Relaxed surfaces of Zn4O3S (I-42m)

Miller indices refer to the conventional cell with roughly a = 4.8 Å, c = 9.4 Å. A slab's termination, or an adsorbate's site, needn't be the most stable one. Unless it was free, the lattice is the bulk crystal's, which may come from another functional.

A (102) slab (21 O, 7 S and 28 Zn atoms), relaxed in r2SCAN:
56
Lattice="4.7825 0 0 0 13.3958 0 0 0 24.3217" pbc="T T F"
S 0.064 3.246 6.689
O 4.745 10.043 7.214
O 4.722 6.514 7.331
Zn 4.2 8.283 7.328
O 4.658 13.231 7.257
Zn 3.656 4.976 7.427
Zn 3.774 1.473 7.462
Zn 3.774 11.603 7.514
Zn 1.295 13.31 8.602
Zn 1.179 3.207 8.744
S 2.361 8.272 8.743
O 2.344 1.595 8.775
O 2.35 4.829 8.845
Zn 1.062 10.131 8.826
O 2.333 11.636 8.829
Zn 1.117 6.384 8.89
O 4.732 3.207 10.376
Zn 3.688 4.903 10.371
Zn 3.37 1.722 10.485
O 4.75 6.567 10.542
O 4.729 9.911 10.497
Zn 3.441 11.44 10.525
S 4.747 13.299 10.492
Zn 3.65 8.216 10.635
Zn 1.274 9.892 11.986
Zn 0.995 3.003 12.089
O 2.337 1.52 12.166
S 2.315 4.859 12.161
Zn 0.995 6.714 12.232
O 2.337 8.197 12.155
O 2.341 11.556 12.161
Zn 1.274 13.221 12.336
Zn 3.65 1.501 13.687
O 4.75 3.15 13.78
Zn 3.37 7.995 13.837
S 4.747 9.814 13.83
Zn 3.441 11.673 13.797
O 4.729 13.202 13.825
O 4.732 6.51 13.945
Zn 3.688 4.814 13.951
Zn 1.117 3.333 15.432
O 2.35 4.888 15.477
O 2.344 8.122 15.546
O 2.333 11.477 15.493
Zn 1.062 12.982 15.496
S 2.361 1.445 15.579
Zn 1.179 6.51 15.578
Zn 1.295 9.803 15.72
Zn 3.774 11.51 16.807
Zn 3.656 4.741 16.895
Zn 3.774 8.244 16.86
Zn 4.2 1.434 16.994
O 4.722 3.203 16.991
O 4.658 9.882 17.065
O 4.745 13.07 17.107
S 0.064 6.471 17.632

A (110) slab (12 O, 4 S and 16 Zn atoms), relaxed in r2SCAN with the first 16 atoms held:
32
Lattice="5.7815 0 0 -1.8253 5.4858 0 0 0 25.958" pbc="T T F"
O 0 0 10.352
Zn -0.157 1.974 10.352
S 1.978 2.743 10.352
Zn 2.034 5.012 10.352
Zn -0.785 4.736 11.861
O 2.891 0 12.043
O -0.913 2.743 12.043
Zn 3.018 1.993 12.224
S 0 0 13.734
Zn 0.055 2.269 13.734
O 1.978 2.743 13.734
Zn 1.821 4.717 13.734
Zn 3.018 1.993 15.243
O 2.891 0 15.424
O -0.913 2.743 15.424
Zn -0.785 4.736 15.606
S -1.727 5.415 6.629
O 1.904 2.796 7.052
Zn 0.233 2.029 7.329
Zn 2.105 4.624 7.329
Zn 3.014 1.996 8.411
O 2.87 0.027 8.685
O 4.836 2.754 8.685
Zn -0.854 4.785 8.705
Zn -0.12 1.955 17.102
S 1.98 2.741 17.138
Zn 2.064 4.983 17.102
O -1.805 5.471 17.177
Zn -0.592 4.597 18.491
Zn 3.285 1.8 18.738
O -0.914 2.763 18.726
O 1.046 5.48 18.726
